Relaxed surfaces of SK2 (Amm2)

Miller indices refer to the conventional cell with roughly a = 4.8 Å, b = 32.9 Å, c = 7.9 Å. A slab's termination, or an adsorbate's site, needn't be the most stable one. Unless it was free, the lattice is the bulk crystal's, which may come from another functional.

A (010) slab (14 K and 7 S atoms), relaxed in r2SCAN+rVV10 with the first 9 atoms held:
21
Lattice="4.7642 0 0 0 7.9593 0 0 0 30.7947" pbc="T T F"
K 0 5.801 12.604
S 2.382 0.057 13.107
K 2.382 3.216 13.527
K 0 0.858 14.852
S 0 3.989 15.34
K 2.382 6.264 15.907
K 2.382 2.199 17.192
S 0 7.937 17.774
K 0 4.942 18.266
K 2.382 1.711 7.958
S 0 0.029 8.606
K 0 4.923 8.684
K 2.382 7.053 10.226
S 2.382 3.95 10.457
K 0 1.812 11.157
K 2.382 7.22 20.047
K 0 1.906 20.142
S 2.382 3.946 20.12
K 0 4.877 21.985
S 0 7.817 22.366
K 2.382 1.021 23.551

A (010) slab (14 K and 7 S atoms), relaxed in r2SCAN+rVV10:
21
Lattice="4.7642 0 0 0 7.9593 0 0 0 30.5579" pbc="T T F"
K 0 2.27 7.887
S 2.382 3.968 8.507
K 2.382 7.045 8.57
K 0 4.894 10.097
S 0 0.034 10.363
K 2.382 2.223 11.113
K 2.382 6.077 12.358
S 0 3.923 12.983
K 0 0.908 13.39
K 2.382 3.23 15.279
K 0 5.87 15.279
S 2.382 7.888 15.279
K 0 0.908 17.168
S 0 3.923 17.575
K 2.382 6.077 18.2
K 2.382 2.223 19.445
S 0 0.034 20.195
K 0 4.894 20.461
K 2.382 7.045 21.988
S 2.382 3.968 22.051
K 0 2.27 22.671

A (001) slab (42 K and 21 S atoms), relaxed in r2SCAN+rVV10 with the first 24 atoms held:
63
Lattice="4.7642 0 0 0 33.0386 0 0 0 27.2147" pbc="T T F"
K 0 16.519 11.475
K 2.382 4.196 11.845
K 2.382 13.608 11.76
K 2.382 19.431 11.76
K 2.382 28.843 11.845
K 2.382 0 12.84
K 2.382 9.944 12.777
K 2.382 23.095 12.777
S 0 2.329 13.518
S 2.382 16.519 13.498
S 0 30.71 13.518
S 2.382 6.996 13.598
S 0 11.756 13.55
S 0 21.283 13.55
S 2.382 26.043 13.598
K 0 5.252 14.399
K 0 27.787 14.399
K 0 14.682 14.503
K 0 18.357 14.503
K 0 9.02 15.362
K 0 24.018 15.362
K 0 0 15.455
K 2.382 2.912 15.739
K 2.382 30.127 15.739
K 2.382 2.887 8.203
K 2.382 12.431 8.204
K 2.382 20.607 8.204
K 2.382 30.152 8.203
K 2.382 6.696 8.565
K 2.382 26.342 8.565
K 2.382 16.519 8.745
S 0 4.684 9.364
S 0 14.161 9.416
S 0 18.878 9.416
S 0 28.355 9.364
S 2.382 0 9.57
S 2.382 9.517 9.705
S 2.382 23.521 9.705
K 0 11.162 10.438
K 0 21.876 10.438
K 0 1.724 10.521
K 0 31.314 10.521
K 0 7.518 11.248
K 0 25.52 11.248
K 2.382 12.383 15.992
K 2.382 20.656 15.992
K 2.382 6.475 16.695
K 2.382 26.564 16.695
K 2.382 16.519 16.752
S 2.382 0 17.545
S 0 4.801 17.453
S 0 14.233 17.48
S 0 18.806 17.48
S 0 28.237 17.453
S 2.382 9.441 17.802
S 2.382 23.598 17.802
K 0 1.973 18.555
K 0 11.398 18.605
K 0 21.641 18.605
K 0 31.066 18.555
K 0 7.593 18.952
K 0 25.446 18.952
K 0 16.519 19.346

A (140) slab (84 K and 42 S atoms), relaxed in r2SCAN+rVV10 with the first 48 atoms held:
126
Lattice="15.9186 0 0 3.9797 19.0704 0 0 0 27.9408" pbc="T T F"
K 2.284 2.445 11.94
K 10.244 2.445 11.94
K 6.264 11.865 11.874
K 14.223 11.865 11.874
K 9.874 16.69 11.907
K 17.833 16.69 11.907
K 5.801 7.814 12.287
K 13.76 7.814 12.287
K 10.158 12.978 12.516
K 18.117 12.978 12.516
K 4.942 18.281 12.825
K 12.902 18.281 12.825
K 7.196 4.506 13.129
K 15.155 4.506 13.129
S 7.937 18.707 13.07
S 15.896 18.707 13.07
S 4.037 4.87 13.339
S 11.996 4.87 13.339
K 8.817 9.76 13.41
K 16.777 9.76 13.41
S 3.989 10.183 13.654
S 11.949 10.183 13.654
S 3.937 15.5 13.97
K 7.258 15.5 13.97
S 11.896 15.5 13.97
K 15.218 15.5 13.97
S 7.969 1.746 14.287
S 15.928 1.746 14.287
K 4.838 2.169 14.531
K 12.797 2.169 14.531
S 8.017 7.059 14.602
S 15.976 7.059 14.602
K 3.216 7.423 14.812
K 11.175 7.423 14.812
S 7.937 12.292 14.87
S 15.896 12.292 14.87
K 4.942 12.718 15.116
K 12.902 12.718 15.116
K 10.158 18.022 15.425
K 18.117 18.022 15.425
K 1.821 4.115 15.654
K 9.78 4.115 15.654
K 6.264 9.484 16.001
K 14.223 9.484 16.001
K 9.874 14.31 16.034
K 17.833 14.31 16.034
K 2.284 0.064 16.067
K 10.244 0.064 16.067
K 13.728 0.246 7.7
K 10.577 4.683 8.213
K 2.715 4.735 8.268
K 13.293 10.031 8.524
K 8.521 1.506 8.598
K 5.358 10.051 8.554
K 0.991 1.627 8.691
K 18.429 15.175 8.736
K 10.506 15.307 8.7
K 15.206 6.949 8.901
K 7.28 6.971 8.911
S 11.699 1.838 9.046
K 8.737 12.197 9.076
K 16.67 12.153 9.089
S 3.873 1.961 9.179
S 4.197 7.23 9.335
S 12.126 7.192 9.291
S 3.809 12.522 9.6
S 11.772 12.512 9.581
S 3.763 17.977 9.691
S 11.9 17.849 9.903
K 7.338 18.038 9.906
S 16.071 4.226 10.124
K 15.037 17.933 10.084
S 8.204 4.264 10.156
K 12.994 4.431 10.348
K 5.145 4.464 10.388
S 7.842 9.578 10.444
S 15.776 9.553 10.437
K 2.95 9.729 10.677
K 10.92 9.728 10.66
S 8.047 14.711 10.666
S 16.014 14.698 10.665
K 5.097 15.091 10.815
K 13.035 15.013 10.873
K 6.135 1.176 11.232
K 14.1 1.259 11.357
K 1.922 6.442 11.597
K 9.887 6.476 11.601
K 5.902 5.452 16.332
K 13.865 5.489 16.35
K 10.118 10.669 16.584
K 18.076 10.754 16.711
K 13.055 15.909 17.123
K 5.077 15.985 17.069
K 6.944 2.206 17.27
K 14.884 2.195 17.275
S 8.058 16.3 17.279
S 16.003 16.29 17.27
S 3.856 2.361 17.497
S 11.803 2.366 17.504
K 9.014 7.494 17.593
K 17.085 7.469 17.552
S 4.225 7.668 17.789
S 12.091 7.701 17.814
K 7.078 13.067 17.856
K 15.294 12.961 18.034
S 3.941 13.151 18.038
S 11.723 13.023 18.25
S 11.779 18.481 18.345
S 19.721 18.482 18.355
S 16.132 4.704 18.604
S 8.15 4.731 18.651
S 15.808 9.969 18.761
S 7.724 10.09 18.894
K 8.722 18.843 18.855
K 16.685 18.805 18.862
K 3.294 4.964 19.031
K 11.231 4.974 19.036
K 12.925 10.3 19.248
K 18.46 15.692 19.238
K 10.475 15.826 19.206
K 4.548 10.423 19.345
K 1.364 1.884 19.397
K 9.327 1.892 19.405
K 6.6 7.243 19.726
K 14.652 7.197 19.675
K 9.747 11.689 20.242

A (031) slab (28 K and 14 S atoms), relaxed in r2SCAN+rVV10 with the first 12 atoms held:
42
Lattice="4.7642 0 0 0 20.382 0 0 0 28.3928" pbc="T T F"
S 0 4.206 12.772
K 0 19.457 12.785
K 2.382 9.544 12.909
K 2.382 1.921 13.586
S 0 16.527 13.727
K 2.382 5.979 14.231
K 2.382 14.605 14.162
K 0 11.807 14.463
S 0 8.528 14.598
K 2.382 18.319 15.238
S 0 0.431 15.5
K 0 3.452 15.706
K 2.382 2.98 7.019
K 2.382 14.782 8.196
S 0 4.1 8.268
K 0 7.137 8.276
S 0 16.218 9.117
K 0 19.193 9.055
S 2.382 8.156 10.072
K 2.382 4.76 10.402
K 0 10.604 10.431
K 0 2.032 10.581
S 2.382 20.332 10.813
K 2.382 17.086 11.225
K 0 14.289 11.461
K 0 7.092 11.795
S 2.382 12.386 11.897
S 2.382 12.763 16.734
K 0 15.503 16.703
K 2.382 9.308 16.801
K 0 6.606 17.003
S 2.382 4.675 17.437
K 2.382 1.274 17.694
K 0 18.931 17.976
K 0 11.515 18.236
S 2.382 17.062 18.185
S 0 8.732 19.079
K 2.382 14.455 19.307
K 0 3.716 19.4
S 0 0.835 19.934
K 2.382 7.283 20.029
K 2.382 19.662 20.822

A (140) slab (84 K and 42 S atoms), relaxed in r2SCAN+rVV10 with the first 48 atoms held:
126
Lattice="15.9186 0 0 3.9797 19.0704 0 0 0 28.007" pbc="T T F"
K 5.894 0 11.94
K 13.853 0 11.94
K 6.264 14.245 11.907
K 14.223 14.245 11.907
K 2.284 4.825 11.973
K 10.244 4.825 11.973
K 5.801 10.194 12.32
K 13.76 10.194 12.32
K 10.158 15.358 12.549
K 18.117 15.358 12.549
K 0.963 1.592 12.858
K 8.922 1.592 12.858
S 3.957 2.017 13.104
S 11.917 2.017 13.104
K 7.196 6.886 13.162
K 15.155 6.886 13.162
S 4.037 7.25 13.372
S 11.996 7.25 13.372
K 8.817 12.141 13.443
K 16.777 12.141 13.443
S 3.989 12.564 13.687
S 11.949 12.564 13.687
S 3.937 17.88 14.004
K 7.258 17.88 14.004
S 11.896 17.88 14.004
K 15.218 17.88 14.004
S 7.969 4.126 14.32
S 15.928 4.126 14.32
K 4.838 4.549 14.564
K 12.797 4.549 14.564
S 8.017 9.44 14.635
S 15.976 9.44 14.635
K 3.216 9.804 14.845
K 11.175 9.804 14.845
S 7.937 14.673 14.903
S 15.896 14.673 14.903
K 4.942 15.098 15.149
K 12.902 15.098 15.149
K 6.178 1.332 15.458
K 14.138 1.332 15.458
K 1.821 6.496 15.687
K 9.78 6.496 15.687
K 6.264 11.865 16.034
K 14.223 11.865 16.034
K 2.284 2.445 16.1
K 10.244 2.445 16.1
K 9.874 16.69 16.067
K 17.833 16.69 16.067
K 5.961 2.385 7.625
K 13.78 17.345 8.192
K 10.592 7.149 8.315
K 13.402 12.318 8.491
K 0.952 4.062 8.556
K 5.411 12.513 8.609
K 18.583 17.762 8.648
K 8.854 3.972 8.774
K 10.181 17.547 8.754
K 15.469 9.213 8.959
K 7.247 9.377 9.028
S 3.996 3.836 9.108
K 8.801 14.523 9.099
K 16.819 14.518 9.066
S 11.725 4.392 9.196
S 12.206 9.623 9.349
S 11.942 15.076 9.366
S 8.025 0.88 9.493
S 4.277 9.834 9.454
K 4.65 6.825 9.748
S 3.834 14.992 9.668
S 15.871 1.195 9.935
K 11.453 1.463 9.96
K 3.061 1.166 10.149
S 7.993 6.579 10.152
S 16.125 6.499 10.298
K 13.089 6.867 10.4
S 15.924 17.197 10.372
S 7.959 12.025 10.477
S 15.772 12.017 10.457
K 2.94 12.172 10.739
K 11.037 12.16 10.668
S 8.054 17.001 10.823
K 5.086 17.44 10.943
K 14.215 3.702 11.117
K 12.983 17.437 11.204
K 6.077 3.888 11.406
K 2.042 8.742 11.518
K 9.879 8.808 11.637
K 5.896 7.918 16.36
K 13.98 7.91 16.496
K 18.016 12.799 16.599
K 5.044 18.298 16.795
K 10.24 12.992 16.893
K 13.028 18.344 17.067
S 15.991 18.752 17.158
K 14.926 4.447 17.316
K 7.006 4.586 17.296
S 3.932 4.616 17.527
S 11.841 4.714 17.55
K 9.116 9.832 17.608
S 12.149 10.186 17.705
S 7.987 18.566 17.661
S 4.015 10.115 17.858
K 14.995 15.523 17.852
K 7.488 15.228 18.053
S 11.888 15.506 18.073
K 16.571 9.85 18.242
S 7.885 1.762 18.388
S 4.043 15.794 18.509
S 15.865 1.548 18.595
S 16.225 6.83 18.565
S 8.214 7.089 18.638
S 7.754 12.301 18.811
K 12.69 2.166 18.896
S 15.925 12.847 18.892
K 4.948 2.157 18.96
K 3.281 7.307 18.953
K 11.475 7.48 19.063
K 4.883 12.721 19.229
K 18.1 18.184 19.238
K 9.387 4.347 19.449
K 10.657 18.015 19.377
K 1.474 4.201 19.458
K 12.888 12.623 19.451
K 6.615 9.549 19.699
K 5.795 18.392 19.807
K 17.902 14.277 20.377

A (120) slab (84 K and 42 S atoms), relaxed in r2SCAN+rVV10 with the first 50 atoms held:
126
Lattice="7.9593 0 0 0 34.3852 0 0 0 29.293" pbc="T T F"
K 1.821 7.205 12.147
K 5.801 24.398 12.147
S 3.937 16.532 12.358
K 7.258 16.532 12.358
K 3.279 33.725 12.358
S 7.916 33.725 12.358
K 5.801 8.667 12.568
K 1.821 25.86 12.568
K 6.178 2.137 13.164
K 0.858 10.826 13.191
K 2.199 19.33 13.164
K 4.838 28.019 13.191
S 3.989 11.296 13.327
S 0.01 28.488 13.327
K 2.284 3.372 13.52
K 6.264 20.564 13.52
S 7.937 13.635 14.001
S 3.957 30.827 14.001
K 4.942 14.107 14.137
K 0.963 31.3 14.137
K 7.196 5.658 14.18
K 3.216 22.851 14.18
S 4.037 6.062 14.296
S 0.057 23.254 14.296
K 1.914 15.872 14.646
K 5.894 33.065 14.646
S 0.057 8.49 14.997
S 4.037 25.683 14.997
K 3.216 8.894 15.113
K 7.196 26.087 15.113
K 0.963 0.445 15.156
K 4.942 17.638 15.156
S 3.957 0.917 15.292
S 7.937 18.11 15.292
K 6.264 11.18 15.773
K 2.284 28.373 15.773
S 0.01 3.257 15.966
S 3.989 20.449 15.966
K 4.838 3.726 16.102
K 2.199 12.415 16.129
K 0.858 20.918 16.102
K 6.178 29.607 16.129
K 1.821 5.885 16.725
K 5.801 23.078 16.725
S 3.937 15.212 16.935
K 7.258 15.212 16.935
K 3.279 32.405 16.935
S 7.916 32.405 16.935
K 5.801 7.347 17.146
K 1.821 24.539 17.146
S 0.369 1.203 7.971
K 3.329 0.561 8.062
K 5.41 9.904 8.336
K 1.59 27.25 8.308
K 4.973 29.788 8.274
K 0.871 12.377 8.413
K 0.946 32.471 8.63
K 6.495 3.4 8.829
K 5.087 15.013 8.751
S 3.855 12.413 8.928
K 1.989 21.288 8.913
S 7.903 29.616 8.938
K 2.49 4.542 9.152
K 6.498 21.93 9.224
K 3.506 24.444 9.309
K 7.311 7.146 9.432
S 0.428 24.296 9.492
S 3.889 32.235 9.615
S 4.183 7.254 9.656
S 7.837 14.952 9.742
K 1.772 17.099 9.932
K 6.148 34.306 9.866
S 7.848 9.954 10.371
S 3.949 27.085 10.424
K 2.968 10.017 10.505
K 7.032 27.248 10.467
S 4.177 2.291 10.647
K 5.208 18.749 10.645
S 0.136 19.665 10.628
K 1.149 1.713 10.792
S 4.119 21.838 11.121
K 2.264 29.926 11.142
K 6.188 12.54 11.245
S 0.143 4.723 11.298
K 2.252 13.65 11.54
K 6.248 30.999 11.478
K 4.989 5.093 11.568
K 1.073 22.357 11.697
K 5.052 26.58 17.596
K 1.009 9.459 17.725
K 6.232 0.902 17.753
K 2.269 17.938 17.815
K 2.208 2.012 18.048
S 4.122 9.829 17.995
K 6.243 19.011 18.151
S 0.14 27.1 18.172
K 5.128 12.839 18.501
S 0.197 12.261 18.646
K 1.228 30.188 18.648
S 4.116 29.273 18.665
K 6.947 4.535 18.788
K 3.053 21.69 18.826
S 3.868 4.598 18.922
S 7.929 21.853 18.869
K 2.168 14.631 19.427
K 5.752 31.838 19.361
S 0.203 7.298 19.637
S 3.857 33.986 19.551
S 7.869 16.702 19.678
S 4.408 24.641 19.801
K 3.331 7.406 19.861
K 7.486 24.494 19.984
K 6.47 10.01 20.141
K 2.519 27.007 20.069
S 7.834 2.139 20.365
S 3.923 19.322 20.355
K 5.969 27.65 20.38
K 2.516 11.152 20.464
K 1.107 33.925 20.542
K 4.926 16.466 20.663
K 4.85 2.175 20.88
K 1.431 4.649 20.957
K 0.994 19.149 21.019
K 5.569 21.687 20.985
K 7.309 13.991 21.231
S 4.349 13.349 21.322

A (140) slab (140 K and 70 S atoms), relaxed in r2SCAN+rVV10 with the first 80 atoms held:
210
Lattice="15.9186 0 0 3.9797 19.0704 0 0 0 36.1946" pbc="T T F"
S 7.969 1.746 14.287
S 15.928 1.746 14.287
K 4.838 2.169 14.531
K 12.797 2.169 14.531
S 8.017 7.059 14.602
S 15.976 7.059 14.602
K 3.216 7.423 14.812
K 11.175 7.423 14.812
S 7.937 12.292 14.87
S 15.896 12.292 14.87
K 4.942 12.718 15.116
K 12.902 12.718 15.116
K 10.158 18.022 15.425
K 18.117 18.022 15.425
K 1.821 4.115 15.654
K 9.78 4.115 15.654
K 6.264 9.484 16.001
K 14.223 9.484 16.001
K 9.874 14.31 16.034
K 17.833 14.31 16.034
K 2.284 0.064 16.067
K 10.244 0.064 16.067
K 5.801 5.433 16.414
K 13.76 5.433 16.414
K 10.158 10.597 16.643
K 18.117 10.597 16.643
K 4.942 15.901 16.952
K 12.902 15.901 16.952
S 7.937 16.327 17.197
S 15.896 16.327 17.197
K 7.196 2.125 17.256
K 15.155 2.125 17.256
S 4.037 2.489 17.466
S 11.996 2.489 17.466
K 8.817 7.38 17.537
K 16.777 7.38 17.537
S 3.989 7.803 17.781
S 11.949 7.803 17.781
S 3.937 13.119 18.097
K 7.258 13.119 18.097
S 11.896 13.119 18.097
K 15.218 13.119 18.097
S 3.989 18.436 18.414
S 11.949 18.436 18.414
S 8.017 4.679 18.729
S 15.976 4.679 18.729
K 8.817 18.859 18.658
K 16.777 18.859 18.658
K 3.216 5.043 18.939
K 11.175 5.043 18.939
S 7.937 9.912 18.997
S 15.896 9.912 18.997
K 4.942 10.338 19.243
K 12.902 10.338 19.243
K 10.158 15.641 19.552
K 18.117 15.641 19.552
K 1.821 1.735 19.781
K 9.78 1.735 19.781
K 6.264 7.104 20.128
K 14.223 7.104 20.128
K 9.874 11.929 20.161
K 17.833 11.929 20.161
K 6.264 16.754 20.194
K 14.223 16.754 20.194
K 5.801 3.053 20.541
K 13.76 3.053 20.541
K 2.199 8.217 20.769
K 10.158 8.217 20.769
K 4.942 13.521 21.079
K 12.902 13.521 21.079
S 7.937 13.946 21.324
S 15.896 13.946 21.324
K 11.175 18.815 21.383
K 19.135 18.815 21.383
S 4.037 0.109 21.593
S 11.996 0.109 21.593
K 8.817 5 21.664
K 16.777 5 21.664
S 3.989 5.423 21.908
S 11.949 5.423 21.908
K 13.722 0.295 7.708
K 10.565 4.69 8.208
K 2.729 4.737 8.264
K 5.302 10.098 8.526
K 13.245 10.058 8.502
K 8.489 1.53 8.641
K 18.374 15.23 8.743
K 10.501 15.375 8.731
K 1.033 1.624 8.75
K 7.282 7.033 8.93
K 15.199 6.988 8.898
S 11.677 1.849 9.073
K 16.583 12.235 9.122
K 8.674 12.287 9.077
S 3.917 1.979 9.23
S 12.097 7.209 9.27
S 4.176 7.26 9.326
S 11.735 12.547 9.562
S 3.758 12.569 9.58
S 19.657 18.011 9.688
S 11.884 17.891 9.989
K 7.453 18.049 9.965
S 16.102 4.26 10.107
S 8.213 4.307 10.152
K 15.036 17.958 10.157
K 13.018 4.441 10.305
K 5.168 4.505 10.382
S 15.699 9.609 10.415
S 7.755 9.676 10.419
K 10.836 9.745 10.604
K 2.873 9.761 10.625
S 8.065 14.806 10.676
S 16.013 14.78 10.705
K 5.106 15.147 10.737
K 13.035 15.039 10.868
K 6.144 1.191 11.312
K 14.059 1.284 11.384
K 1.953 6.456 11.604
K 9.927 6.468 11.622
K 10.209 2.445 11.939
K 6.108 11.94 11.901
K 14.059 11.874 11.909
K 2.353 2.503 12.006
K 17.884 16.747 11.96
K 9.936 16.693 12.052
K 13.686 7.813 12.237
K 5.735 7.857 12.25
K 10.134 12.965 12.464
K 18.121 12.993 12.485
K 4.94 18.305 12.755
K 12.894 18.255 12.924
K 7.236 4.522 13.114
K 15.199 4.527 13.097
S 7.914 18.674 13.151
S 15.894 18.685 13.162
S 12.065 4.845 13.296
S 4.1 4.878 13.345
K 8.723 9.783 13.366
K 16.684 9.78 13.366
S 3.906 10.183 13.617
S 11.866 10.164 13.607
S 3.998 15.493 13.908
S 11.963 15.448 13.975
K 7.247 15.504 13.971
K 15.235 15.479 13.986
K 15.206 10.736 22.224
S 4.006 10.788 22.221
K 7.276 10.758 22.208
S 11.955 10.748 22.286
S 3.901 16.063 22.58
S 11.872 16.068 22.585
S 16.042 2.292 22.848
K 8.732 16.457 22.824
K 16.675 16.458 22.833
S 8.081 2.322 22.9
S 7.936 7.554 23.033
S 15.872 7.565 23.043
K 3.261 2.648 23.082
K 11.214 2.639 23.097
K 4.935 7.982 23.271
K 12.899 7.936 23.438
K 10.158 13.255 23.718
K 18.097 13.264 23.721
K 5.73 18.401 23.94
K 13.691 18.408 23.961
K 17.896 9.544 24.145
K 14.29 4.667 24.187
K 9.926 9.492 24.235
K 6.231 4.722 24.257
K 14.065 14.313 24.299
K 6.102 14.353 24.279
K 5.94 0.694 24.58
K 13.898 0.719 24.584
K 10.078 5.883 24.81
K 2.163 5.981 24.889
K 5.08 11.195 25.331
K 13.062 11.1 25.45
S 16.018 11.433 25.512
S 8.06 11.458 25.497
K 10.846 16.493 25.584
K 18.781 16.478 25.577
K 1.184 2.672 25.813
S 7.756 16.604 25.768
S 15.697 16.589 25.788
K 9.043 2.719 25.89
S 4.233 2.866 26.047
K 7.079 8.28 26.037
S 12.124 2.901 26.083
K 15.397 8.193 26.228
S 3.928 8.347 26.207
S 11.7 8.23 26.505
S 3.763 13.681 26.624
S 11.728 13.681 26.624
S 4.164 18.989 26.869
S 12.109 19.02 26.925
S 15.847 5.193 26.965
S 7.704 5.317 27.121
K 8.637 13.999 27.082
K 16.62 13.956 27.109
K 3.286 0.156 27.276
K 11.234 0.159 27.286
K 12.962 5.54 27.441
K 2.533 10.862 27.46
K 10.426 11.011 27.455
K 4.521 5.64 27.557
K 5.293 16.159 27.669
K 13.253 16.163 27.692
K 14.662 2.437 27.934
K 6.593 2.472 27.983
K 9.74 6.882 28.487

A (001) slab (70 K and 35 S atoms), relaxed in r2SCAN+rVV10 with the first 40 atoms held:
105
Lattice="4.7642 0 0 0 33.0386 0 0 0 35.1741" pbc="T T F"
K 0 5.252 14.399
K 0 27.787 14.399
K 0 14.682 14.503
K 0 18.357 14.503
K 0 9.02 15.362
K 0 24.018 15.362
K 0 0 15.455
K 2.382 2.912 15.739
K 2.382 30.127 15.739
K 2.382 12.323 15.825
K 2.382 20.715 15.825
K 2.382 6.576 16.757
K 2.382 16.519 16.819
K 2.382 26.463 16.757
S 2.382 0 17.477
S 0 4.763 17.53
S 0 14.191 17.498
S 0 18.848 17.498
S 0 28.275 17.53
S 2.382 9.523 17.578
S 2.382 23.515 17.578
K 0 11.268 18.378
K 0 21.771 18.378
K 0 1.837 18.483
K 0 31.201 18.483
K 0 7.499 19.341
K 0 25.54 19.341
K 0 16.519 19.435
K 2.382 13.608 19.719
K 2.382 19.431 19.719
K 2.382 4.196 19.805
K 2.382 28.843 19.805
K 2.382 9.944 20.736
K 2.382 23.095 20.736
K 2.382 0 20.799
S 0 2.329 21.478
S 0 11.756 21.51
S 2.382 16.519 21.457
S 0 21.283 21.51
S 0 30.71 21.478
K 2.382 2.883 8.196
K 2.382 12.406 8.213
K 2.382 20.633 8.213
K 2.382 30.155 8.196
K 2.382 6.69 8.581
K 2.382 26.348 8.581
K 2.382 16.519 8.711
S 0 4.676 9.352
S 0 14.131 9.384
S 0 18.907 9.384
S 0 28.362 9.352
S 2.382 0 9.573
S 2.382 9.499 9.765
S 2.382 23.539 9.765
K 0 1.723 10.511
K 0 11.156 10.459
K 0 21.883 10.459
K 0 31.315 10.511
K 0 7.507 11.25
K 0 25.532 11.25
K 0 16.519 11.353
K 2.382 4.19 11.848
K 2.382 13.56 11.811
K 2.382 19.478 11.811
K 2.382 28.849 11.848
K 2.382 0 12.854
K 2.382 9.91 12.85
K 2.382 23.128 12.85
S 2.382 16.519 13.42
S 0 2.339 13.502
S 0 30.7 13.502
S 2.382 6.96 13.594
S 0 11.784 13.567
S 0 21.255 13.567
S 2.382 26.078 13.594
S 2.382 7.032 21.539
S 2.382 26.007 21.539
K 0 5.244 22.284
K 0 27.794 22.284
K 0 14.674 22.437
K 0 18.365 22.437
K 0 9.062 23.321
K 0 23.977 23.321
K 0 0 23.479
K 2.382 2.916 23.776
K 2.382 30.123 23.776
K 2.382 12.406 23.951
K 2.382 20.632 23.951
K 2.382 6.481 24.618
K 2.382 26.558 24.618
K 2.382 16.519 24.687
S 0 4.794 25.376
S 0 14.227 25.426
S 0 18.812 25.426
S 0 28.245 25.376
S 2.382 0 25.581
S 2.382 9.435 25.755
S 2.382 23.604 25.755
K 0 1.984 26.564
K 0 11.396 26.56
K 0 21.643 26.56
K 0 31.055 26.564
K 0 7.583 26.888
K 0 25.455 26.888
K 0 16.519 27.284
